Relaxed point defects in HfSn2O6 (Pmn21)

Each is one defect in a periodic cell, named by the atoms that it adds and removes. Nearby atoms may have rearranged, and its site needn't be the most stable one. Unless it was free, the lattice is the bulk crystal's, which may come from another functional.

One interstitial Hf atom (Hf13O72Sn24, charge +4), loosely relaxed in r2SCAN:
109
Lattice="0 0 9.5793 9.6177 0 0 0 14.3625 0" pbc="T T T"
Sn 0.044 3.684 0.033
Sn 6.371 3.685 0.032
Sn 0.024 8.309 0.007
Sn 6.393 8.31 0.007
Hf 0.065 13.137 0.263
Hf 6.344 13.133 0.27
O 1.615 2.711 0.945
O 4.799 2.71 0.944
O 8.015 2.676 0.872
O 1.636 7.434 0.88
O 4.78 7.435 0.88
O 8.017 7.445 0.935
O 1.671 12.176 0.94
O 4.738 12.173 0.942
O 8.016 12.158 0.94
O 3.205 0.33 1.446
O 0.018 9.78 1.446
O 3.206 9.773 1.442
O 6.396 9.781 1.446
O 3.207 5.057 1.452
O 6.423 5.103 1.455
O 9.609 5.102 1.454
O 0.015 0.255 1.591
O 6.396 0.253 1.596
Sn 8.017 10.639 2.348
Hf 1.635 1.295 2.407
Hf 4.775 1.296 2.407
Hf 8.015 1.319 2.411
Sn 1.633 6.009 2.375
Sn 4.781 6.009 2.375
Sn 8.017 6.021 2.397
Sn 1.632 10.673 2.367
Sn 4.779 10.671 2.368
O 0.007 11.706 3.193
O 6.407 11.708 3.186
O 6.414 2.184 3.337
O 9.616 2.185 3.337
O 0.015 6.916 3.298
O 6.4 6.916 3.298
O 3.207 6.955 3.304
O 3.205 11.646 3.34
O 3.205 2.165 3.367
O 1.638 4.554 3.844
O 4.776 4.553 3.844
O 8.016 4.56 3.827
O 1.599 9.308 3.873
O 4.818 9.309 3.875
O 8.017 9.319 3.901
O 1.665 14.125 3.871
O 4.743 14.127 3.869
O 8.016 14.135 3.85
Hf 0.059 13.168 4.52
Hf 6.351 13.17 4.513
Sn 0.032 3.685 4.737
Sn 6.382 3.684 4.738
Sn 3.207 3.611 4.823
Sn 0.023 8.325 4.757
Sn 6.395 8.325 4.758
Sn 3.208 8.38 4.801
Hf 3.207 13.084 4.818
O 8.013 12.112 5.542
O 1.569 2.618 5.705
O 4.843 2.62 5.706
O 8.016 2.769 5.691
O 1.611 7.444 5.71
O 4.804 7.444 5.71
O 8.017 7.502 5.749
O 1.508 12.264 5.7
O 4.906 12.262 5.696
O 0.012 5.086 6.22
O 6.401 5.087 6.22
O 0.067 9.791 6.236
O 6.349 9.789 6.238
O 3.208 9.898 6.218
O 3.207 0.2 6.303
O 3.205 5.029 6.286
O 6.625 0.2 6.409
O 9.398 0.2 6.415
Sn 8.016 5.972 7.146
Sn 8.017 10.397 7.104
Hf 1.611 1.156 7.174
Hf 4.8 1.159 7.176
Sn 1.608 6.004 7.171
Sn 4.804 6.002 7.17
Sn 1.604 10.803 7.158
Sn 4.812 10.803 7.158
Hf 8.007 13.264 7.172
Hf 8.017 1.826 7.374
O 3.207 6.976 8.047
O 3.208 11.776 8.044
O 6.601 11.864 7.982
O 9.425 11.865 7.98
O 3.205 2.063 8.127
O 6.434 6.868 8.124
O 9.597 6.869 8.124
O 0.152 2.196 8.182
O 6.263 2.195 8.182
O 8.016 4.276 8.429
O 1.621 4.57 8.642
O 4.794 4.569 8.641
O 1.566 9.381 8.645
O 4.849 9.38 8.644
O 8.017 9.257 8.705
O 1.521 14.047 8.682
O 4.893 14.049 8.685
O 8.013 14.246 8.882
Sn 3.207 3.621 9.54
Sn 3.208 8.394 9.51
Hf 3.207 13.225 9.547

One interstitial Sn atom (Hf12O72Sn25, charge +4), loosely relaxed in r2SCAN:
109
Lattice="0 0 9.5793 9.6177 0 0 0 14.3625 0" pbc="T T T"
Sn 0.031 3.651 0.007
Sn 3.195 3.651 0.007
Sn 0.029 8.329 0.003
Sn 3.198 8.329 0.003
Sn 6.42 8.305 0.017
Hf 6.418 13.003 0.541
O 4.834 2.703 0.909
O 8.007 2.704 0.91
O 1.613 7.425 0.919
O 1.612 12.258 0.932
O 1.613 2.691 0.955
O 4.809 7.465 0.963
O 8.033 7.464 0.962
O 4.687 12.173 1.005
O 8.152 12.175 1.004
O 3.258 0.323 1.385
O 9.583 0.322 1.386
O 6.42 5.101 1.435
O 0.052 9.807 1.45
O 6.42 9.845 1.409
O 0.007 5.076 1.455
O 3.216 5.077 1.455
O 3.169 9.807 1.45
O 6.42 0.208 1.691
Hf 1.612 1.178 2.343
Hf 4.763 1.354 2.409
Hf 8.078 1.355 2.41
Sn 1.611 6.002 2.382
Sn 4.812 5.996 2.384
Sn 8.029 5.996 2.385
Sn 4.766 10.627 2.383
Sn 8.073 10.628 2.384
Sn 1.61 10.766 2.415
O 6.42 11.779 3.08
O 0.058 2.142 3.346
O 3.167 2.141 3.346
O 0.005 6.906 3.318
O 3.218 6.905 3.318
O 6.42 6.873 3.342
O 6.421 2.135 3.388
O 3.24 11.648 3.407
O 9.599 11.648 3.407
O 4.803 4.505 3.793
O 8.04 4.505 3.794
O 1.613 4.559 3.834
O 1.612 9.281 3.836
O 4.703 14.116 3.805
O 8.135 14.116 3.808
O 4.843 9.29 3.887
O 7.998 9.289 3.888
O 1.611 14.057 3.901
Hf 6.418 13.308 4.316
Sn 6.421 3.691 4.748
Sn 0.036 3.659 4.762
Sn 3.19 3.659 4.762
Sn 0.026 8.34 4.764
Sn 3.2 8.34 4.763
Sn 6.42 8.3 4.791
Hf 0.022 13.149 4.836
Hf 3.195 13.15 4.833
O 1.613 2.671 5.72
O 4.811 2.75 5.719
O 8.031 2.75 5.717
O 1.612 7.456 5.725
O 4.802 7.482 5.751
O 8.039 7.481 5.75
O 1.611 12.277 5.807
O 5.041 12.355 5.839
O 7.805 12.352 5.844
O 6.421 0.436 6.115
O 0.012 5.077 6.232
O 3.21 5.078 6.231
O 6.421 5.103 6.214
O 6.419 9.809 6.235
O 0.043 9.864 6.166
O 3.178 9.864 6.165
O 3.299 0.291 6.3
O 9.544 0.292 6.3
Hf 1.613 1.175 7.129
Hf 4.753 1.466 7.209
Hf 8.089 1.465 7.209
Sn 1.611 5.996 7.174
Sn 4.808 5.994 7.173
Sn 8.032 5.994 7.174
Sn 4.768 10.55 7.166
Sn 8.07 10.551 7.167
Sn 1.61 10.749 7.198
Sn 6.421 13.17 7.217
O 0.009 6.897 8.118
O 3.214 6.896 8.119
O 6.42 6.868 8.135
O 3.272 11.674 8.075
O 9.569 11.671 8.079
O 0.068 2.117 8.18
O 3.158 2.116 8.181
O 6.421 2.148 8.154
O 6.421 11.505 8.268
O 1.613 4.535 8.627
O 4.801 4.478 8.571
O 8.041 4.478 8.573
O 1.614 9.295 8.632
O 5.044 13.943 8.586
O 7.803 13.943 8.583
O 1.612 14.029 8.59
O 4.811 9.228 8.661
O 8.031 9.226 8.661
Hf 0.019 13.156 9.539
Hf 3.201 13.153 9.541
Sn 6.42 3.686 9.561

One interstitial Sn atom (Hf12O72Sn25, charge +2), loosely relaxed in r2SCAN:
109
Lattice="0 0 9.5793 9.6177 0 0 0 14.3625 0" pbc="T T T"
Sn 0.029 3.531 0.01
Sn 3.176 3.53 0.01
Sn 0.023 8.353 0.007
Sn 3.184 8.353 0.007
Sn 6.411 8.357 0.006
Hf 0.029 13.214 0.023
Hf 3.174 13.214 0.023
Sn 6.41 3.461 0.052
O 4.805 7.393 0.878
O 8.017 7.394 0.878
O 1.602 12.262 0.946
O 4.84 12.307 0.929
O 7.981 12.306 0.929
O 1.602 2.607 0.964
O 4.77 2.607 0.954
O 8.051 2.608 0.954
O 1.602 7.465 0.988
O 6.41 4.939 1.421
O 0.059 9.87 1.369
O 3.148 9.868 1.371
O 0.017 0.276 1.52
O 3.186 0.276 1.52
O 6.411 0.317 1.482
O 0.048 4.998 1.456
O 3.154 4.997 1.456
O 6.413 9.818 1.496
Sn 4.724 10.806 2.222
Sn 8.102 10.806 2.222
Sn 4.769 5.887 2.272
Sn 8.05 5.887 2.271
Hf 4.793 1.172 2.439
Hf 8.028 1.173 2.438
Sn 1.6 6 2.426
Sn 1.603 10.772 2.393
Hf 1.602 1.204 2.482
O 6.41 6.777 3.111
O 3.245 6.902 3.3
O 9.575 6.901 3.302
O 0.014 11.761 3.251
O 3.192 11.76 3.251
O 3.228 2.14 3.384
O 6.411 2.116 3.35
O 9.593 2.14 3.384
O 6.412 11.466 3.48
O 4.568 9.436 3.739
O 8.258 9.437 3.741
O 1.602 4.564 3.899
O 4.815 4.574 3.879
O 8.005 4.573 3.879
O 1.603 9.314 3.869
O 4.832 14.019 3.864
O 7.989 14.019 3.864
O 1.602 14.077 3.921
Sn 6.413 9.664 4.528
Sn 6.41 3.572 4.743
Sn 3.207 3.621 4.805
Sn 9.615 3.621 4.805
Sn 0.033 8.358 4.797
Sn 3.175 8.359 4.797
Hf 0 13.112 4.803
Hf 3.202 13.111 4.803
Hf 6.41 13.212 4.88
Sn 6.411 7.094 5.067
O 1.602 2.646 5.693
O 1.604 7.402 5.724
O 1.601 12.175 5.727
O 4.826 12.167 5.745
O 7.994 12.167 5.745
O 4.839 2.718 5.751
O 7.982 2.717 5.75
O 4.564 7.279 5.854
O 8.258 7.282 5.856
O 6.412 5.255 6.114
O 3.229 0.266 6.234
O 9.592 0.266 6.234
O 6.41 0.281 6.272
O 3.243 9.814 6.288
O 9.575 9.813 6.289
O 0.01 4.954 6.356
O 3.195 4.953 6.357
O 6.409 9.908 6.496
Hf 1.601 1.185 7.132
Hf 4.783 1.227 7.186
Hf 8.037 1.227 7.186
Sn 1.602 5.938 7.195
Sn 1.599 10.711 7.177
Sn 4.77 10.827 7.325
Sn 8.046 10.826 7.325
Sn 4.722 5.91 7.367
Sn 8.102 5.91 7.368
O 0.018 2.117 8.108
O 3.185 2.116 8.109
O 6.411 6.892 8.092
O 6.411 2.082 8.151
O 0.059 6.841 8.219
O 3.147 6.839 8.22
O 0.047 11.713 8.159
O 3.152 11.713 8.158
O 6.409 11.768 8.195
O 1.603 9.243 8.609
O 1.601 14.113 8.648
O 4.772 14.12 8.643
O 8.049 14.12 8.643
O 4.83 4.429 8.689
O 7.992 4.429 8.688
O 1.602 4.477 8.667
O 4.802 9.317 8.717
O 8.02 9.316 8.717
Hf 6.41 13.296 9.545

One interstitial Sn atom (Hf12O72Sn25, charge +3, atomic moments summing to 0.9 μB), loosely relaxed in r2SCAN:
109
Lattice="0 0 9.5793 9.6177 0 0 0 14.3625 0" pbc="T T T"
Sn 0.036 3.542 0.005
Sn 3.17 3.541 0.006
Sn 6.411 3.504 0.026
Sn 0.034 8.35 0.01
Sn 3.171 8.35 0.009
Sn 6.41 8.355 0.007
Hf 0.034 13.206 0.025
Hf 3.171 13.206 0.025
Hf 6.412 13.24 0.001
O 4.788 7.365 0.821
O 8.031 7.365 0.821
O 1.602 2.592 0.946
O 4.786 2.592 0.915
O 8.036 2.593 0.915
O 1.601 7.406 0.943
O 1.602 12.215 0.936
O 4.81 12.243 0.89
O 8.013 12.244 0.89
O 0.034 0.265 1.535
O 3.172 0.265 1.535
O 6.412 0.257 1.526
O 6.409 4.931 1.471
O 0.047 4.956 1.515
O 3.154 4.955 1.515
O 0.055 9.776 1.466
O 3.151 9.776 1.466
O 6.412 9.808 1.46
Sn 4.765 5.921 2.237
Sn 8.05 5.92 2.238
Sn 4.742 10.745 2.212
Sn 8.082 10.746 2.212
Hf 4.781 1.185 2.397
Hf 8.042 1.186 2.396
Sn 1.599 6.016 2.444
Sn 1.602 10.751 2.414
Hf 1.603 1.23 2.491
O 6.407 7.004 3.003
O 6.412 2.106 3.33
O 3.243 2.203 3.347
O 9.581 2.203 3.347
O 3.263 6.943 3.283
O 9.553 6.942 3.283
O 3.223 11.712 3.263
O 6.411 11.66 3.294
O 9.6 11.713 3.263
O 4.799 9.417 3.848
O 8.022 9.417 3.847
O 1.602 4.61 3.942
O 1.6 9.33 3.91
O 1.603 14.051 3.934
O 4.779 14.069 3.891
O 8.045 14.068 3.891
O 4.929 4.736 3.996
O 7.891 4.735 3.996
Sn 6.411 10.205 4.72
Sn 6.409 3.461 4.799
Sn 3.211 3.651 4.813
Sn 9.609 3.651 4.812
Sn 3.225 8.365 4.796
Sn 9.591 8.365 4.796
Hf 0.007 13.072 4.798
Hf 3.199 13.071 4.798
Hf 6.412 13.35 4.8
Sn 6.408 6.621 4.9
O 4.966 11.987 5.609
O 7.856 11.985 5.608
O 1.601 2.634 5.676
O 4.794 2.654 5.718
O 8.025 2.654 5.718
O 1.599 7.405 5.683
O 1.603 12.127 5.692
O 4.774 7.335 5.775
O 8.043 7.335 5.774
O 3.247 0.186 6.273
O 9.576 0.186 6.272
O 6.412 0.274 6.29
O 3.226 5.002 6.343
O 9.597 5.001 6.343
O 6.412 5.087 6.273
O 3.258 9.785 6.312
O 9.563 9.783 6.313
O 6.411 9.694 6.584
Hf 1.602 1.16 7.117
Hf 4.774 1.214 7.226
Hf 8.049 1.215 7.225
Sn 1.601 5.959 7.166
Sn 1.601 10.696 7.17
Sn 4.737 5.966 7.385
Sn 8.086 5.966 7.385
Sn 4.77 10.787 7.358
Sn 8.05 10.786 7.358
O 0.034 2.121 8.092
O 3.172 2.121 8.092
O 6.412 2.132 8.109
O 0.06 6.932 8.13
O 3.144 6.931 8.13
O 6.411 6.899 8.133
O 0.041 11.76 8.092
O 3.161 11.76 8.092
O 6.41 11.766 8.144
O 1.604 4.519 8.672
O 4.807 4.483 8.729
O 8.017 4.484 8.729
O 1.603 9.313 8.667
O 1.603 14.118 8.662
O 4.795 14.128 8.685
O 8.029 14.129 8.684
O 4.787 9.347 8.774
O 8.036 9.346 8.774

O in place of one Hf atom (Hf11O73Sn24, charge -2), loosely relaxed in r2SCAN:
108
Lattice="0 0 9.5793 9.6177 0 0 0 14.3625 0" pbc="T T T"
Sn 0.011 3.593 0
Sn 3.193 8.38 0.009
Sn 6.397 8.369 0.015
Sn 9.602 8.389 0.007
Hf 6.435 13.073 0.107
Hf 3.11 13.153 0.062
O 1.631 2.707 0.925
O 4.819 2.705 0.932
O 1.589 7.424 0.893
O 4.799 7.395 0.89
O 8.01 7.413 0.899
O 8.024 2.725 0.959
O 1.788 12.151 1.034
O 4.826 12.185 0.979
O 7.776 12.139 1.081
O 6.426 0.339 1.413
O 3.25 0.315 1.491
O 0.003 0.404 1.489
O 0.007 5.059 1.473
O 3.206 5.072 1.459
O 6.417 5.058 1.474
O 3.215 9.722 1.544
O 9.605 9.761 1.52
O 6.387 9.709 1.554
Hf 1.576 1.161 2.34
Hf 4.825 1.232 2.412
Hf 8.072 1.17 2.362
Sn 1.604 6.002 2.39
Sn 4.808 5.99 2.388
Sn 8.021 5.99 2.388
Sn 4.8 10.74 2.412
Sn 8.008 10.74 2.417
Sn 1.598 10.765 2.392
O 3.204 6.941 3.304
O 6.416 6.924 3.309
O 9.616 6.938 3.317
O 0.021 2.167 3.37
O 3.23 2.156 3.353
O 6.423 2.161 3.351
O 3.226 11.62 3.428
O 6.38 11.597 3.445
O 9.614 11.636 3.396
O 1.608 14.05 3.839
O 4.831 14.049 3.826
O 1.634 4.584 3.866
O 4.81 4.573 3.871
O 8.025 4.573 3.875
O 1.587 9.313 3.892
O 4.8 9.278 3.883
O 8.015 9.307 3.91
O 7.999 14.064 3.861
Sn 0.034 3.634 4.769
Sn 3.228 3.589 4.808
Sn 6.414 3.617 4.778
Sn 3.196 8.381 4.787
Sn 6.4 8.359 4.779
Sn 9.616 8.39 4.807
Hf 6.406 13.139 4.798
Hf -0.001 13.161 4.765
Hf 3.213 13.178 4.787
O 1.614 2.742 5.741
O 8.035 2.712 5.721
O 1.594 7.448 5.717
O 4.798 7.431 5.71
O 8.015 7.459 5.727
O 8.016 12.221 5.744
O 4.852 2.708 5.758
O 1.596 12.268 5.78
O 4.797 12.258 5.781
O 0.03 0.329 6.192
O 6.428 0.311 6.227
O 3.256 0.367 6.156
O 6.359 9.797 6.247
O 3.213 5.077 6.265
O 6.425 5.079 6.255
O 9.616 5.08 6.254
O 3.175 9.817 6.265
O 9.602 9.854 6.329
Hf 8.051 1.235 7.099
Hf 1.635 1.192 7.213
Sn 1.603 5.995 7.182
Sn 4.813 6 7.184
Sn 8.019 6.002 7.189
Sn 7.924 10.742 7.167
Sn 1.6 10.808 7.204
Sn 4.768 10.757 7.193
Hf 4.817 1.146 7.252
O 9.6 2.122 8.139
O 3.264 2.239 8.075
O 0.002 6.948 8.099
O 3.198 6.942 8.102
O 6.414 6.941 8.099
O 6.358 11.63 8.132
O 3.194 11.657 8.138
O 6.484 2.093 8.164
O 9.47 11.75 8.154
O 8.036 13.755 8.325
O 1.937 14.22 8.539
O 8.028 4.552 8.649
O 4.859 14.055 8.644
O 1.597 4.561 8.651
O 4.839 4.573 8.66
O 4.792 9.292 8.661
O 7.995 9.306 8.656
O 1.574 9.351 8.674
O 9.321 13.184 8.667
Sn 3.221 3.627 9.563
Sn 6.429 3.602 9.576

O in place of one Hf atom (Hf11O73Sn24, charge -4), loosely relaxed in r2SCAN:
108
Lattice="0 0 9.5793 9.6177 0 0 0 14.3625 0" pbc="T T T"
Sn 3.215 8.347 0.017
Sn 6.418 8.347 0.016
Sn 0.007 8.377 0.003
Hf 3.114 13.139 0.033
Hf 6.53 13.116 0.016
O 1.615 2.7 0.933
O 4.821 2.69 0.926
O 7.994 2.728 0.949
O 1.603 7.389 0.917
O 4.816 7.375 0.905
O 8.029 7.389 0.918
O 4.858 12.199 0.933
O 1.826 12.146 1.05
O 7.821 12.159 1.056
O 0.027 0.35 1.521
O 3.235 0.313 1.481
O 0.005 5.036 1.48
O 3.212 5.043 1.483
O 6.413 5.05 1.476
O 3.238 9.719 1.527
O 6.408 9.718 1.528
O 0.01 9.753 1.511
O 6.334 0.22 1.597
Hf 8.047 1.105 2.297
Hf 1.569 1.141 2.361
Hf 4.808 1.211 2.437
Sn 1.607 5.969 2.402
Sn 4.815 5.972 2.41
Sn 8.02 5.962 2.403
Sn 1.616 10.76 2.394
Sn 4.823 10.774 2.365
Sn 8.026 10.759 2.395
O 9.606 2.146 3.347
O 3.201 2.164 3.347
O 6.425 2.157 3.338
O 0.004 6.911 3.314
O 3.213 6.919 3.316
O 6.418 6.917 3.318
O 0.012 11.63 3.391
O 3.249 11.611 3.419
O 6.396 11.611 3.425
O 1.615 9.275 3.844
O 8.02 9.276 3.846
O 1.606 4.564 3.876
O 4.817 4.562 3.883
O 8.018 4.558 3.889
O 4.818 9.284 3.862
O 1.624 14.043 3.853
O 4.805 14.065 3.882
O 8.016 14.057 3.861
Sn 0.006 3.563 4.787
Sn 3.211 3.582 4.795
Sn 6.418 3.565 4.798
Sn 0.009 8.363 4.774
Sn 3.214 8.387 4.783
Sn 6.418 8.385 4.782
Hf 3.212 13.146 4.818
Hf 0.006 13.16 4.802
Hf 6.421 13.152 4.799
O 1.616 2.723 5.734
O 4.81 2.679 5.711
O 8.021 2.689 5.748
O 1.62 7.407 5.686
O 4.816 7.433 5.707
O 8.012 7.409 5.687
O 1.612 12.227 5.746
O 8.017 12.217 5.728
O 4.821 12.228 5.773
O 3.233 0.338 6.18
O 6.415 0.302 6.246
O 0.016 0.352 6.164
O 0.01 9.755 6.221
O 0.004 5.056 6.252
O 3.216 5.062 6.258
O 6.413 5.057 6.256
O 3.199 9.802 6.265
O 6.433 9.799 6.266
Hf 1.607 1.153 7.221
Hf 4.804 1.164 7.25
Hf 8.019 1.169 7.23
Sn 1.606 5.982 7.174
Sn 4.814 5.989 7.175
Sn 8.022 5.984 7.171
Sn 4.815 10.742 7.195
Sn 1.584 10.77 7.226
Sn 8.054 10.766 7.218
O 6.358 2.304 8.008
O 0.013 2.183 8.099
O 3.229 2.225 8.082
O 0.006 6.929 8.091
O 3.209 6.92 8.095
O 6.418 6.918 8.095
O 0.011 11.544 8.12
O 3.228 11.632 8.125
O 6.404 11.617 8.121
O 8.234 13.715 8.259
O 4.843 14.088 8.637
O 1.838 14.167 8.55
O 1.601 4.577 8.672
O 4.8 4.612 8.693
O 8.031 4.583 8.67
O 1.63 9.238 8.656
O 8.003 9.237 8.654
O 4.816 9.257 8.656
O 7.686 0.43 9.141
Sn 0.003 3.584 9.576
Sn 3.21 3.602 9.572
Sn 6.408 3.617 9.554

O in place of one Hf atom (Hf11O73Sn24, charge -1, atomic moments summing to 0.9 μB), loosely relaxed in r2SCAN:
108
Lattice="0 0 9.5793 9.6177 0 0 0 14.3625 0" pbc="T T T"
Sn 0.01 3.6 0.001
Sn 6.428 3.604 0
Sn 3.2 8.381 0.005
Sn 6.401 8.373 0.012
Sn 9.608 8.39 0.001
Hf 6.39 13.065 0.123
Hf 3.088 13.156 0.054
O 1.623 2.708 0.934
O 4.818 2.704 0.935
O 1.594 7.431 0.89
O 4.802 7.405 0.888
O 8.014 7.424 0.893
O 8.025 2.72 0.955
O 1.777 12.149 1.023
O 4.802 12.19 0.978
O 7.764 12.137 1.064
O 6.42 0.334 1.41
O 3.23 0.32 1.466
O 0.003 0.393 1.501
O 0.006 5.065 1.467
O 3.208 5.074 1.454
O 6.417 5.063 1.467
O 3.211 9.734 1.536
O 6.387 9.719 1.548
O 9.607 9.772 1.508
Hf 1.568 1.173 2.352
Hf 4.817 1.232 2.41
Hf 8.066 1.173 2.362
Sn 1.605 6.005 2.38
Sn 4.809 5.996 2.381
Sn 8.021 5.997 2.381
Sn 4.798 10.731 2.415
Sn 8.007 10.737 2.412
Sn 1.596 10.754 2.395
O 0 6.94 3.314
O 3.204 6.939 3.297
O 6.419 6.926 3.304
O 0.01 2.169 3.374
O 3.229 2.152 3.356
O 6.415 2.156 3.354
O 3.221 11.63 3.412
O 6.38 11.608 3.433
O 9.613 11.645 3.379
O 4.828 14.058 3.839
O 1.636 4.584 3.857
O 4.809 4.574 3.865
O 8.018 4.575 3.868
O 1.589 9.321 3.906
O 4.802 9.277 3.883
O 8.019 9.317 3.918
O 1.612 14.057 3.852
O 7.996 14.066 3.867
Sn 3.228 3.6 4.797
Sn 6.407 3.625 4.771
Sn 0.031 3.654 4.753
Sn 0 8.386 4.804
Sn 3.203 8.365 4.781
Sn 6.402 8.355 4.778
Hf 6.406 13.138 4.796
Hf 3.214 13.17 4.786
Hf 9.616 13.158 4.755
O 1.609 2.738 5.728
O 8.034 2.721 5.72
O 4.804 7.423 5.706
O 1.595 7.458 5.725
O 8.019 7.467 5.732
O 8.023 12.219 5.747
O 4.846 2.701 5.763
O 1.593 12.255 5.779
O 4.797 12.252 5.774
O 0.021 0.325 6.199
O 3.247 0.347 6.189
O 6.36 9.799 6.248
O 6.449 0.279 6.272
O 0.001 5.08 6.251
O 3.211 5.073 6.261
O 6.426 5.076 6.253
O 3.207 9.806 6.257
O 9.61 9.876 6.345
Hf 8.057 1.276 7.081
Hf 4.827 1.149 7.249
Hf 1.627 1.222 7.171
Sn 1.605 5.996 7.184
Sn 4.815 5.995 7.183
Sn 8.02 6.001 7.188
Sn 7.922 10.737 7.152
Sn 1.646 10.77 7.173
Sn 4.783 10.764 7.195
O 9.612 2.127 8.132
O 3.236 2.173 8.117
O 0.003 6.946 8.099
O 3.204 6.94 8.101
O 6.416 6.941 8.099
O 3.198 11.666 8.129
O 6.379 11.674 8.112
O 9.499 11.819 8.15
O 6.485 2.078 8.174
O 8.172 13.762 8.418
O 1.784 14.132 8.501
O 1.603 4.548 8.642
O 4.832 4.544 8.641
O 8.026 4.543 8.641
O 4.818 14.052 8.649
O 4.802 9.31 8.665
O 8.003 9.336 8.661
O 1.583 9.356 8.668
O 9.35 13.112 8.83
Sn 3.217 3.621 9.571

O in place of one Hf atom (Hf11O73Sn24, charge -3, atomic moments summing to 0.9 μB), loosely relaxed in r2SCAN:
108
Lattice="0 0 9.5793 9.6177 0 0 0 14.3625 0" pbc="T T T"
Sn 0.004 8.379 0.002
Sn 3.21 8.353 0.012
Sn 6.41 8.351 0.013
Hf 3.079 13.15 0.024
Hf 6.448 13.058 0.098
O 1.618 2.694 0.926
O 4.824 2.691 0.932
O 8.012 2.689 0.928
O 1.601 7.397 0.909
O 4.813 7.377 0.898
O 8.025 7.395 0.913
O 4.827 12.2 0.977
O 7.809 12.144 1.059
O 1.817 12.156 1.058
O 3.232 0.322 1.471
O 6.373 0.276 1.533
O 0.001 0.379 1.537
O 0.006 5.037 1.483
O 3.214 5.049 1.475
O 6.419 5.044 1.482
O 3.235 9.718 1.53
O 6.396 9.715 1.533
O 0.006 9.753 1.513
Hf 1.571 1.148 2.359
Hf 8.049 1.145 2.372
Hf 4.808 1.209 2.426
Sn 1.612 5.983 2.394
Sn 4.814 5.98 2.401
Sn 8.022 5.977 2.397
Sn 4.813 10.746 2.396
Sn 8.024 10.736 2.403
Sn 1.613 10.752 2.397
O 0.006 6.914 3.312
O 3.215 6.929 3.309
O 6.417 6.917 3.317
O 0.002 2.17 3.366
O 3.211 2.159 3.352
O 6.415 2.169 3.351
O 0.005 11.627 3.394
O 3.243 11.605 3.434
O 6.396 11.601 3.43
O 1.63 4.578 3.872
O 4.808 4.568 3.877
O 8.023 4.569 3.884
O 1.609 9.277 3.853
O 4.815 9.279 3.881
O 8.018 9.27 3.858
O 1.619 14.043 3.851
O 4.817 14.054 3.861
O 8.012 14.057 3.873
Sn 0.032 3.617 4.777
Sn 3.221 3.581 4.804
Sn 6.409 3.608 4.782
Sn 0.009 8.364 4.781
Sn 3.209 8.382 4.791
Sn 6.416 8.374 4.79
Hf 0.008 13.142 4.793
Hf 3.213 13.15 4.807
Hf 6.416 13.134 4.799
O 1.617 2.73 5.733
O 4.833 2.695 5.737
O 8.027 2.727 5.724
O 1.616 7.409 5.693
O 4.812 7.431 5.715
O 8.015 7.415 5.697
O 8.013 12.221 5.747
O 1.61 12.243 5.758
O 4.818 12.241 5.784
O 3.252 0.341 6.183
O 6.438 0.323 6.225
O 0.027 0.357 6.171
O 0.003 9.768 6.233
O 0.005 5.066 6.258
O 3.219 5.06 6.265
O 6.421 5.062 6.26
O 3.184 9.81 6.267
O 6.417 9.803 6.262
Hf 8.058 1.263 7.11
Hf 1.632 1.166 7.218
Hf 4.823 1.152 7.242
Sn 1.611 5.986 7.18
Sn 4.815 5.988 7.181
Sn 8.023 5.994 7.182
Sn 4.793 10.738 7.195
Sn 8.03 10.75 7.219
Sn 1.567 10.786 7.233
O 0.02 2.201 8.076
O 3.251 2.209 8.092
O 6.428 2.21 8.072
O 0.009 6.926 8.099
O 3.211 6.917 8.103
O 6.417 6.915 8.102
O 3.213 11.641 8.133
O 9.594 11.579 8.123
O 8.041 13.604 8.1
O 6.376 11.592 8.154
O 1.799 14.169 8.545
O 4.857 14.075 8.642
O 1.61 4.57 8.668
O 4.821 4.579 8.675
O 8.029 4.568 8.664
O 7.999 9.241 8.655
O 1.62 9.26 8.66
O 4.807 9.257 8.653
O 7.916 0.255 9.047
Sn 0.01 3.592 9.577
Sn 3.218 3.606 9.574
Sn 6.421 3.607 9.57
